Relaxed point defects in NdSrAlGeO6 (P4/n)

Each is one defect in a periodic cell, named by the atoms that it adds and removes. Nearby atoms may have rearranged, and its site needn't be the most stable one. Unless it was free, the lattice is the bulk crystal's, which may come from another functional.

One interstitial Ru atom (Al8Ge8Nd8O48RuSr8, charge +2, atomic moments summing to 1.9 μB), loosely relaxed in r2SCAN:
81
Lattice="-10.6741 0 0 0 -10.6741 0 -5.337 -5.337 7.5983" pbc="T T T"
Nd -6.663 -9.351 0.008
O -9.242 -9.265 0.001
O -4.09 -9.297 0.012
Nd -9.328 -6.662 0.006
O -6.69 -6.646 0.001
Nd -4.095 -6.581 0.029
Nd -8.889 -1.786 0.019
O -8.082 -10.803 1.799
O -2.746 -10.757 1.809
O -5.429 -10.581 1.805
O -7.9 -8.105 1.83
O -10.619 -7.901 1.765
O -5.273 -7.901 1.822
O -10.772 -5.229 1.784
O -5.432 -5.242 1.809
O -7.84 -2.83 1.849
O -2.575 -2.789 1.831
O -10.565 -2.575 1.774
O -5.201 -2.559 1.816
Ge -6.616 -12.015 1.949
O -10.762 -10.569 1.915
O -2.66 -8.019 1.93
Ge -6.683 -6.675 1.936
O -8.115 -5.474 1.873
O -2.773 -5.408 1.865
Al -4 -3.994 1.933
Al -9.278 -9.285 1.973
Al -4.056 -9.337 1.959
Ge -12.013 -6.616 1.953
Al -9.334 -4.06 1.957
Ge -1.388 -1.407 1.974
O -11.987 -12.032 3.794
Sr -9.338 -12.001 3.779
O -6.64 -12.018 3.798
Sr -4.004 -11.994 3.797
O -4.056 -9.37 3.798
Sr -12.016 -9.327 3.799
O -9.348 -9.324 3.791
Sr -6.663 -9.341 3.793
Sr -9.345 -6.672 3.802
O -6.66 -6.688 3.804
Sr -3.99 -6.683 3.795
O -11.951 -6.641 3.797
Sr -12.004 -4.018 3.798
O -9.367 -3.994 3.797
Sr -6.669 -4.01 3.816
O -4.021 -3.978 3.8
Ge -14.619 -14.604 5.621
Al -6.674 -11.952 5.638
Ge -3.994 -9.395 5.643
Al -11.951 -6.674 5.636
Al -6.729 -6.727 5.622
Ge -9.392 -3.997 5.646
O -8.167 -13.182 5.747
Al -12.007 -12.017 5.662
O -13.234 -10.603 5.728
O -7.893 -10.537 5.724
Ge -9.325 -9.337 5.658
O -13.347 -7.992 5.664
O -5.245 -5.442 5.68
O -10.806 -13.452 5.777
O -5.443 -13.436 5.823
O -13.433 -13.221 5.763
O -10.575 -10.769 5.786
O -5.235 -10.782 5.811
O -10.734 -8.111 5.775
O -5.388 -8.11 5.828
O -8.108 -7.907 5.766
O -10.578 -5.431 5.791
O -13.261 -5.254 5.787
O -7.926 -5.208 5.794
Nd -7.119 -14.23 7.577
O -6.772 -11.904 7.597
O -14.573 -9.445 7.596
Nd -11.915 -9.434 7.566
O -9.317 -9.366 7.594
Nd -6.676 -9.346 7.59
O -11.917 -6.715 7.583
Nd -9.342 -6.657 7.587
O -6.765 -6.747 7.594
Ru -5.336 -5.337 7.597

One interstitial Ru atom (Al8Ge8Nd8O48RuSr8, charge +4), loosely relaxed in r2SCAN:
81
Lattice="-10.6741 0 0 0 -10.6741 0 -5.337 -5.337 7.5983" pbc="T T T"
O -4.114 -9.391 0.001
Nd -3.932 -6.74 0.064
Nd -6.665 -4.01 0.07
O -9.408 -3.834 0.066
O -6.841 -1.235 0.083
O -2.977 -10.876 1.731
O -7.813 -8.125 1.719
O -2.546 -8.109 1.721
O -10.491 -7.739 1.719
O -8.085 -5.495 1.705
O -2.509 -2.878 1.742
O -5.144 -2.571 1.693
O -5.628 -10.51 1.842
O -11.1 -10.301 1.793
Al -9.319 -9.119 1.788
O -5.193 -7.878 1.824
O -2.787 -5.473 1.827
O -10.808 -5.077 1.821
Ge -1.546 -1.334 1.796
Al -4.055 -9.355 1.904
Ge -6.618 -6.676 1.899
Ge -11.979 -6.61 1.896
O -5.444 -5.214 1.9
Al -9.252 -4.1 1.915
Al -3.978 -4.046 1.917
O -7.81 -2.841 1.912
Ge -6.554 -1.421 1.925
O -8.592 -10.819 2.159
O -10.496 -2.086 2.16
Ru -10.259 -11.024 3.311
O -12.126 -11.787 3.736
O -6.46 -12.102 3.808
Sr -3.988 -11.991 3.826
Sr -6.664 -9.333 3.784
O -4.017 -9.344 3.79
O -9.527 -9.182 3.759
Sr -12.236 -9.096 3.845
Sr -9.339 -6.667 3.792
O -6.718 -6.7 3.779
O -11.978 -6.649 3.769
Sr -4.014 -6.645 3.788
O -9.242 -4.193 3.819
Sr -11.989 -4.008 3.783
O -3.968 -3.934 3.801
Sr -6.513 -4.153 3.866
Sr -8.688 -12.644 4.025
O -10.506 -10.828 5.266
O -7.906 -10.636 5.641
O -10.681 -13.444 5.657
Al -11.987 -12.002 5.667
Al -6.537 -11.981 5.738
Ge -9.33 -9.337 5.676
Ge -4.002 -9.288 5.684
O -5.444 -8.102 5.738
Al -12.041 -6.656 5.668
Al -6.657 -6.701 5.659
O -13.223 -5.214 5.734
Ge -9.346 -4.121 5.733
Ge -14.626 -3.995 5.669
O -13.362 -13.224 5.793
O -5.191 -10.727 5.807
O -8.11 -7.958 5.795
O -13.469 -7.854 5.761
O -10.605 -5.487 5.794
O -5.24 -5.41 5.752
O -5.329 -13.399 5.856
O -13.219 -10.514 5.872
O -10.816 -8.133 5.88
O -7.925 -5.33 5.857
O -7.944 -13.399 5.978
Nd -11.96 -14.649 7.508
Nd -6.673 -14.629 7.514
Nd -14.626 -11.955 7.519
O -11.781 -11.91 7.517
O -9.42 -9.581 7.516
Nd -6.671 -9.388 7.503
Nd -9.376 -6.696 7.499
O -14.612 -14.753 7.594
O -6.637 -11.891 7.587
O -6.592 -6.729 7.588
Nd -14.685 -6.642 7.558

One interstitial Ru atom (Al8Ge8Nd8O48RuSr8), relaxed in r2SCAN:
81
Lattice="-10.6741 0 0 0 -10.6741 0 -5.337 -5.337 7.5983" pbc="T T T"
Nd -6.69 -9.355 0.001
O -4.084 -9.299 0.009
Nd -4.066 -6.605 0.023
O -1.424 -6.573 0.002
Nd -1.333 -3.983 0.006
Nd -8.963 -1.713 0.019
O -1.483 -1.468 0.017
O -8.075 -10.803 1.806
O -2.778 -10.759 1.82
O -5.444 -10.565 1.805
O -7.902 -8.121 1.835
O -10.609 -7.9 1.772
O -5.258 -7.888 1.82
O -10.777 -5.233 1.79
O -5.445 -5.231 1.808
O -2.559 -2.786 1.845
O -10.56 -2.607 1.793
O -5.195 -2.55 1.816
Ge -6.622 -12.015 1.942
Al -9.334 -9.344 1.931
O -2.647 -8.029 1.938
Ge -6.69 -6.683 1.934
Ge -12.011 -6.628 1.945
O -8.123 -5.478 1.858
O -2.781 -5.42 1.857
Al -3.99 -3.985 1.935
O -7.833 -2.834 1.857
Ge -12.019 -12.034 1.953
Al -4.047 -9.339 1.951
Al -9.334 -4.053 1.95
O -10.767 -10.61 2.076
O -12.024 -12.066 3.808
Sr -9.351 -11.999 3.765
O -6.645 -12.007 3.796
Sr -3.991 -12.009 3.8
O -4.062 -9.369 3.8
Sr -12.017 -9.332 3.798
O -9.32 -9.306 3.797
Sr -6.676 -9.328 3.794
Sr -9.332 -6.684 3.8
O -6.687 -6.705 3.798
Sr -3.99 -6.68 3.797
O -11.945 -6.642 3.795
Sr -12.016 -4.002 3.794
O -9.362 -4.004 3.8
Sr -6.656 -4.012 3.83
O -3.984 -3.945 3.787
O -5.24 -5.401 5.518
Al -6.673 -11.958 5.645
Al -11.96 -6.672 5.644
Ge -3.988 -3.977 5.642
O -13.448 -13.225 5.75
O -8.174 -13.177 5.737
Al -12.017 -12.027 5.659
O -13.226 -10.591 5.737
O -7.884 -10.533 5.738
Ge -3.996 -9.383 5.651
Ge -9.318 -9.328 5.66
O -13.36 -7.983 5.657
Al -6.673 -6.668 5.663
Ge -9.385 -3.997 5.653
O -10.812 -13.462 5.778
O -5.447 -13.404 5.802
O -10.562 -10.78 5.787
O -5.231 -10.779 5.805
O -10.75 -8.123 5.777
O -5.398 -8.111 5.822
O -8.105 -7.89 5.759
O -10.563 -5.447 5.79
O -13.23 -5.252 5.776
O -7.932 -5.208 5.787
O -14.524 -14.543 7.578
Nd -7.046 -14.297 7.576
Nd -14.673 -12.028 7.589
O -12.028 -11.991 7.597
O -14.583 -9.438 7.593
Nd -11.942 -9.408 7.572
O -9.316 -9.358 7.596
O -11.924 -6.713 7.586
Nd -9.317 -6.655 7.594
Ru -5.336 -5.337 7.597

One interstitial Ru atom (Al8Ge8Nd8O48RuSr8, charge +1, atomic moments summing to 1 μB), loosely relaxed in r2SCAN:
81
Lattice="-10.6741 0 0 0 -10.6741 0 -5.337 -5.337 7.5983" pbc="T T T"
Nd -6.678 -9.36 0.005
O -9.23 -9.256 0.002
O -4.081 -9.306 0.012
Nd -4.075 -6.596 0.025
O -1.436 -6.572 0
Nd -8.928 -1.746 0.018
O -8.074 -10.799 1.813
O -2.761 -10.761 1.82
O -5.433 -10.577 1.806
O -7.907 -8.114 1.826
O -10.612 -7.897 1.768
O -5.268 -7.896 1.811
O -10.773 -5.231 1.784
O -5.438 -5.237 1.805
O -2.561 -2.776 1.824
O -10.566 -2.593 1.777
O -5.199 -2.556 1.806
Ge -6.621 -12.017 1.944
O -2.656 -8.022 1.934
Ge -6.688 -6.679 1.929
Ge -12.013 -6.622 1.948
O -8.12 -5.476 1.873
O -2.776 -5.412 1.869
Al -3.993 -3.987 1.927
O -7.838 -2.831 1.856
Ge -12.033 -12.05 1.977
O -10.761 -10.59 2.015
Al -9.305 -9.311 1.974
Al -4.05 -9.338 1.954
Al -9.334 -4.054 1.953
O -12.008 -12.062 3.81
Sr -9.344 -11.998 3.767
O -6.635 -12.019 3.796
Sr -4 -11.999 3.8
O -4.062 -9.367 3.799
Sr -12.015 -9.329 3.794
O -9.332 -9.302 3.804
Sr -6.665 -9.341 3.79
Sr -9.342 -6.671 3.805
O -6.676 -6.708 3.791
Sr -3.992 -6.682 3.801
O -11.945 -6.644 3.797
Sr -12.008 -4.013 3.794
O -9.372 -3.993 3.799
Sr -6.662 -4.014 3.827
O -3.999 -3.949 3.784
Al -6.673 -11.957 5.641
Ge -3.994 -9.389 5.648
Al -11.958 -6.673 5.642
Al -6.702 -6.699 5.621
O -5.247 -5.42 5.58
Ge -3.975 -3.961 5.618
O -8.169 -13.182 5.741
Al -12.015 -12.024 5.668
O -13.231 -10.599 5.724
O -7.887 -10.536 5.723
Ge -9.319 -9.332 5.666
O -13.351 -7.99 5.659
Ge -9.387 -3.995 5.651
O -10.808 -13.456 5.788
O -5.441 -13.418 5.818
O -13.446 -13.236 5.771
O -10.569 -10.774 5.79
O -5.234 -10.78 5.81
O -10.739 -8.115 5.784
O -5.395 -8.114 5.826
O -8.1 -7.897 5.769
O -10.574 -5.435 5.79
O -13.247 -5.25 5.776
O -7.933 -5.212 5.781
Ru -5.341 -16.005 7.596
Nd -7.073 -14.273 7.579
Nd -14.671 -12.013 7.597
O -12.037 -11.981 7.597
O -14.573 -9.442 7.595
Nd -11.936 -9.414 7.57
O -9.307 -9.368 7.596
Nd -6.671 -9.335 7.596
O -6.777 -6.755 7.593
O -11.924 -6.704 7.583
Nd -9.33 -6.651 7.591

One interstitial Ru atom (Al8Ge8Nd8O48RuSr8, charge +3, atomic moments summing to 2.8 μB), relaxed in r2SCAN:
81
Lattice="-10.6741 0 0 0 -10.6741 0 -5.337 -5.337 7.5983" pbc="T T T"
O -9.305 -9.352 0.017
Nd -6.644 -9.352 0.002
O -4.09 -9.308 0.012
Nd -9.332 -6.643 0.012
O -6.681 -6.627 0.001
Nd -4.107 -6.567 0.029
O -9.229 -4.11 0.001
Nd -8.858 -1.816 0.015
O -8.088 -10.807 1.806
O -2.732 -10.759 1.807
O -5.425 -10.585 1.811
O -7.91 -8.106 1.786
O -10.624 -7.915 1.754
O -5.285 -7.912 1.807
O -10.765 -5.233 1.784
O -5.427 -5.249 1.822
O -7.838 -2.831 1.843
O -2.571 -2.778 1.775
O -10.571 -2.557 1.761
O -5.206 -2.564 1.806
O -10.765 -10.575 1.906
O -2.669 -8.013 1.927
Ge -6.684 -6.677 1.933
O -8.111 -5.473 1.875
O -2.759 -5.4 1.863
Al -3.998 -3.995 1.921
Ge -6.614 -12.014 1.959
Al -9.274 -9.282 2
Al -4.059 -9.337 1.964
Ge -12.009 -6.617 1.956
Al -9.333 -4.06 1.959
Ge -12.068 -1.411 2.01
O -12.002 -12.055 3.813
Sr -9.331 -12.005 3.796
O -6.637 -12.028 3.802
Sr -4.011 -11.984 3.799
O -4.059 -9.365 3.799
Sr -12.022 -9.321 3.817
O -9.339 -9.306 3.798
Sr -6.66 -9.345 3.791
Sr -9.347 -6.666 3.804
O -6.668 -6.705 3.797
Sr -3.986 -6.691 3.778
O -11.949 -6.646 3.796
Sr -11.996 -4.027 3.796
O -9.371 -3.983 3.793
Sr -6.677 -4.006 3.799
O -4.005 -3.957 3.781
Al -6.674 -11.951 5.636
Ge -3.999 -9.394 5.639
Al -11.948 -6.674 5.631
Al -6.734 -6.729 5.595
Ge -9.393 -3.997 5.636
Ge -3.939 -3.926 5.585
Al -12.009 -12.017 5.674
O -13.249 -10.612 5.732
O -7.896 -10.539 5.72
Ge -9.323 -9.334 5.662
O -13.338 -7.999 5.668
O -5.243 -5.435 5.689
O -5.437 -13.454 5.833
O -10.802 -13.447 5.79
O -13.436 -13.233 5.82
O -8.169 -13.181 5.752
O -10.58 -10.762 5.772
O -5.242 -10.779 5.81
O -10.722 -8.1 5.787
O -5.384 -8.096 5.841
O -8.097 -7.906 5.808
O -10.582 -5.426 5.784
O -13.275 -5.253 5.788
O -7.92 -5.204 5.789
Nd -7.148 -14.196 7.58
O -6.778 -11.902 7.594
Nd -11.899 -9.445 7.566
O -9.326 -9.384 7.594
Nd -6.676 -9.369 7.583
O -11.917 -6.704 7.583
Nd -9.364 -6.66 7.593
O -6.704 -6.659 7.578
Ru -5.337 -5.336 7.596
